Relaxed structures: Fm-3m Ar(110) on Ia-3 Lu2O3(110)

4 cells of Ar(110) on 1 of Lu2O3(110), with [1-11] along [1-1-1]; the film is strained by −1.1% and −1.1% in the plane and +1.6% along its normal. The learned potential PET-MAD placed the film on the substrate, for up to three pairs of terminations. DFT then relaxed up to 6 Å on each side of the interface, with the rest of the substrate held and the rest of the film rigid, and the same atoms of each slab alone.

The interface (Ar40Lu40O60), relaxed in r2SCAN+rVV10:
140
Lattice="8.8676 0 0 -2.9559 8.3605 0 0 0 50.4" pbc="T T F"
O 3.718 2.289 6.947
O 0.826 4.126 6.864
Lu 4.181 0.213 7.094
O 6.438 5.718 7.086
O 2.374 6.754 7.105
Lu 1.488 2.146 7.268
Lu 4.46 6.322 7.305
Lu -1.201 4.028 7.446
O 2.187 0.006 7.487
O 8.203 1.874 7.455
Lu 1.667 5.172 8.536
O 3.911 5.049 8.847
O 5.08 7.588 8.817
O 5.077 0.771 8.875
Lu -1.661 7.018 8.865
Lu 4.254 2.891 8.95
O 1.996 2.998 9.145
O 6.369 3.281 9.113
O -0.438 5.22 9.102
Lu 7.225 1.225 9.21
O 1.968 6.208 10.543
O -0.718 8.261 10.465
Lu 4.228 6.411 10.593
O -0.435 2.232 10.738
Lu -1.466 4.191 10.809
Lu 1.472 8.357 10.825
O 6.359 6.129 10.885
Lu 1.685 1.959 11.037
O 3.935 2.155 11.044
O 6.63 0.071 11.15
Lu -1.282 7.177 12.395
O 6.361 3.132 12.472
O 3.927 5.407 12.48
Lu 7.586 1.322 12.635
O -0.449 5.082 12.556
Lu 1.674 5.503 12.635
O 1.985 3.361 12.714
O 0.832 0.77 12.8
O 0.832 7.595 12.791
Lu 4.238 3.274 12.876
O 3.788 8.356 14.126
Lu 7.194 4.319 14.205
O -2.252 6.504 14.211
O 3.659 1.77 14.361
Lu 1.478 2.09 14.446
Lu 4.434 6.27 14.446
O -0.704 2.41 14.531
O 2.252 6.037 14.681
Lu 1.674 8.222 14.686
O 5.079 4.185 14.765
Lu 7.586 0.906 16.016
O 2.123 3.41 16.092
O -0.832 4.946 16.1
O 0.971 0.819 16.177
Lu 4.238 2.858 16.256
Lu -1.674 7.038 16.256
O 0.449 7.459 16.335
O 5.463 1.048 16.42
O 4.941 7.134 16.412
Lu 1.282 5.364 16.496
O 5.208 4.094 17.746
O 7.896 2.046 17.831
Lu 1.282 2.229 17.826
O 2.507 6.411 17.981
Lu 4.434 0 18.066
Lu -1.478 4.18 18.066
O 3.405 1.95 18.151
Lu 4.63 6.132 18.306
O -1.985 6.315 18.301
O 0.703 4.267 18.386
Lu 4.642 3.009 19.628
O 0.972 1.207 19.715
O 0.434 7.303 19.702
O 5.466 0.896 19.794
Lu 7.581 1.324 19.85
Lu 1.689 5.495 19.865
O 3.799 4.962 20.035
O 4.942 7.544 19.95
O 6.762 3.434 20.052
Lu -1.7 7.452 20.08
Lu 4.23 0.1 21.434
O 3.627 2.277 21.383
O 0.858 4.129 21.377
O 6.593 5.958 21.618
Lu 1.464 2.053 21.716
O 2.225 6.569 21.749
Lu 4.38 6.284 21.775
O 8.142 1.829 21.896
Lu -1.296 4.04 22.017
O -0.842 8.331 22.04
Lu 1.68 4.948 23.163
O 3.845 4.878 23.208
O 5.066 0.758 23.294
Lu 4.2 2.839 23.337
Lu -1.697 6.986 23.33
O 5.154 7.644 23.408
Lu 7.052 1.143 23.53
O 6.353 3.154 23.487
O 2.029 2.861 23.625
O -0.357 5.413 23.599
Ar 2.267 0.112 25.786
Ar 2.339 6.472 25.813
Ar 8.074 1.974 26.152
Ar 4.946 4.018 26.337
Ar -0.738 5.246 27.721
Ar 5.123 7.224 28.038
Ar 5.042 0.882 28.084
Ar 2.053 2.982 28.055
Ar 8.01 1.986 29.914
Ar 5.091 4.06 29.94
Ar 2.121 6.112 29.891
Ar -0.847 8.213 29.934
Ar 5.067 0.914 31.761
Ar 2.111 3.005 31.761
Ar -0.845 5.095 31.761
Ar 5.067 7.185 31.761
Ar 8.023 1.96 33.62
Ar 5.067 4.05 33.62
Ar 2.111 6.14 33.62
Ar -0.845 8.23 33.62
Ar 5.067 0.914 35.479
Ar 2.111 3.005 35.479
Ar -0.845 5.095 35.479
Ar 5.067 7.185 35.479
Ar 8.023 1.96 37.339
Ar 5.067 4.05 37.339
Ar 2.111 6.14 37.339
Ar -0.845 8.23 37.339
Ar 5.063 0.912 39.355
Ar 2.107 3.002 39.355
Ar -0.849 5.092 39.355
Ar 5.063 7.182 39.355
Ar 8.008 1.935 41.291
Ar 5.052 4.025 41.291
Ar 2.096 6.115 41.291
Ar -0.86 8.205 41.291
Ar 5.048 0.899 43.26
Ar 2.092 2.989 43.26
Ar -0.864 5.079 43.26
Ar 5.048 7.169 43.26

The strained slab of Fm-3m Ar(110) alone (Ar40), relaxed in r2SCAN+rVV10:
40
Lattice="8.8676 0 0 -2.9559 8.3605 0 0 0 30.72" pbc="T T F"
Ar 7.955 1.879 6.679
Ar 5.012 3.982 6.655
Ar 2.13 6.17 6.676
Ar -0.802 8.274 6.695
Ar 2.079 2.992 8.638
Ar -0.849 5.055 8.555
Ar 5.077 7.138 8.632
Ar 5.059 0.89 8.715
Ar 8.03 1.967 10.582
Ar 5.078 4.052 10.565
Ar 2.11 6.11 10.585
Ar -0.866 8.211 10.568
Ar 5.095 0.905 12.566
Ar 2.139 2.995 12.566
Ar -0.816 5.085 12.566
Ar 5.095 7.175 12.566
Ar 8.051 1.95 14.425
Ar 5.095 4.04 14.425
Ar 2.139 6.13 14.425
Ar -0.816 8.22 14.425
Ar 5.095 0.905 16.285
Ar 2.139 2.995 16.285
Ar -0.816 5.085 16.285
Ar 5.095 7.175 16.285
Ar 8.051 1.95 18.144
Ar 5.095 4.04 18.144
Ar 2.139 6.13 18.144
Ar -0.816 8.22 18.144
Ar 5.091 0.902 20.161
Ar 2.135 2.992 20.161
Ar -0.821 5.082 20.161
Ar 5.091 7.172 20.161
Ar 8.036 1.925 22.096
Ar 5.08 4.015 22.096
Ar 2.124 6.105 22.096
Ar -0.831 8.195 22.096
Ar 5.076 0.889 24.065
Ar 2.12 2.979 24.065
Ar -0.835 5.069 24.065
Ar 5.076 7.159 24.065

The interface (Ar40Lu40O60), relaxed in r2SCAN+rVV10:
140
Lattice="8.8676 0 0 -2.9559 8.3605 0 0 0 50.4" pbc="T T F"
O 4.967 0.748 6.93
O 5.231 7.742 6.931
Lu 1.667 4.94 7.003
O 3.803 4.956 7.008
O -0.438 5.33 7.098
Lu 4.214 2.812 7.196
Lu -1.708 7.018 7.216
O 1.951 2.932 7.272
O 6.278 3.157 7.323
Lu 7.052 1.133 7.376
Lu 4.241 6.384 8.509
O -0.742 8.266 8.54
O 1.949 6.173 8.67
O -0.464 2.188 8.825
Lu -1.437 4.136 8.761
Lu 1.444 8.334 8.844
O 6.373 6.112 8.938
Lu 1.635 1.945 9.142
O 6.568 0.085 9.201
O 3.904 2.103 9.185
O 3.954 5.439 10.523
Lu -1.287 7.152 10.503
O 6.369 3.146 10.551
O -0.446 5.077 10.644
Lu 7.564 1.327 10.714
Lu 1.678 5.506 10.736
O 1.973 3.367 10.804
O 0.82 0.745 10.9
O 0.807 7.6 10.887
Lu 4.249 3.291 10.952
O 3.788 8.356 12.225
Lu 7.194 4.319 12.305
O -2.252 6.504 12.31
O 3.659 1.77 12.46
Lu 1.478 2.09 12.545
Lu 4.434 6.27 12.545
O -0.704 2.41 12.63
O 2.252 6.037 12.78
Lu 1.674 8.222 12.785
O 5.079 4.185 12.865
Lu 7.586 0.906 14.115
O 2.123 3.41 14.191
O -0.832 4.946 14.199
O 0.971 0.819 14.276
Lu 4.238 2.858 14.355
Lu -1.674 7.038 14.355
O 0.449 7.459 14.434
O 5.463 1.048 14.519
O 4.941 7.134 14.511
Lu 1.282 5.364 14.595
O 5.208 4.094 15.845
O 7.896 2.046 15.93
Lu 1.282 2.229 15.925
O 2.507 6.411 16.08
Lu 4.434 0 16.165
Lu -1.478 4.18 16.165
O 3.405 1.95 16.25
Lu 4.63 6.132 16.405
O -1.985 6.315 16.4
O 0.703 4.267 16.485
Lu 4.63 2.997 17.735
O 0.971 1.226 17.819
O 0.449 7.312 17.811
O 5.463 0.901 17.896
Lu 7.586 1.322 17.975
Lu 1.674 5.503 17.975
O 6.744 3.414 18.131
O 3.788 4.951 18.139
O 4.941 7.541 18.054
Lu -1.674 7.454 18.215
Lu 4.232 0.148 19.542
O 3.664 2.322 19.546
O 0.823 4.182 19.458
O 6.613 5.952 19.719
Lu 1.478 2.083 19.759
Lu 4.439 6.28 19.771
O 2.255 6.605 19.852
O 8.167 1.858 20.041
Lu -1.266 4.034 19.992
O -0.847 8.355 20.114
O 5.11 0.81 21.424
Lu 1.703 5.123 21.355
O 3.916 5.01 21.468
O 5.063 7.599 21.464
Lu 4.252 2.885 21.608
O 2.012 2.951 21.697
O 6.4 3.28 21.708
Lu -1.699 7.035 21.68
O -0.454 5.225 21.759
Lu 7.259 1.211 21.989
O -0.714 8.337 23.038
O 1.995 6.303 23.076
Lu 4.194 6.497 23.091
Lu -1.457 4.213 23.236
Lu 4.485 0.033 23.277
Lu 1.762 1.906 23.45
O -0.331 2.392 23.36
O 6.196 5.888 23.439
O 3.86 2.155 23.611
O 6.561 0.083 23.686
Ar 3.623 5.152 25.923
Ar 6.549 3.113 25.974
Ar 0.808 1.091 26.225
Ar 0.76 7.411 26.156
Ar 6.681 0.053 27.917
Ar 6.622 6.293 27.925
Ar 3.746 2.192 28.046
Ar 0.738 4.257 28.005
Ar 0.76 1.111 29.893
Ar 6.681 3.214 29.877
Ar 3.714 5.331 29.89
Ar 0.762 7.402 29.877
Ar 6.671 0.09 31.725
Ar 3.715 2.18 31.725
Ar 0.759 4.27 31.725
Ar -2.197 6.36 31.725
Ar 0.759 1.135 33.584
Ar 6.671 3.225 33.584
Ar 3.715 5.315 33.584
Ar 0.759 7.405 33.584
Ar 6.671 0.09 35.444
Ar 3.715 2.18 35.444
Ar 0.759 4.27 35.444
Ar -2.197 6.36 35.444
Ar 0.759 1.135 37.303
Ar 6.671 3.225 37.303
Ar 3.715 5.315 37.303
Ar 0.759 7.405 37.303
Ar 6.666 0.087 39.32
Ar 3.711 2.177 39.32
Ar 0.755 4.267 39.32
Ar -2.201 6.357 39.32
Ar 0.744 1.11 41.255
Ar 6.656 3.2 41.255
Ar 3.7 5.291 41.255
Ar 0.744 7.381 41.255
Ar 6.652 0.074 43.224
Ar 3.696 2.164 43.224
Ar 0.74 4.254 43.224
Ar -2.216 6.345 43.224
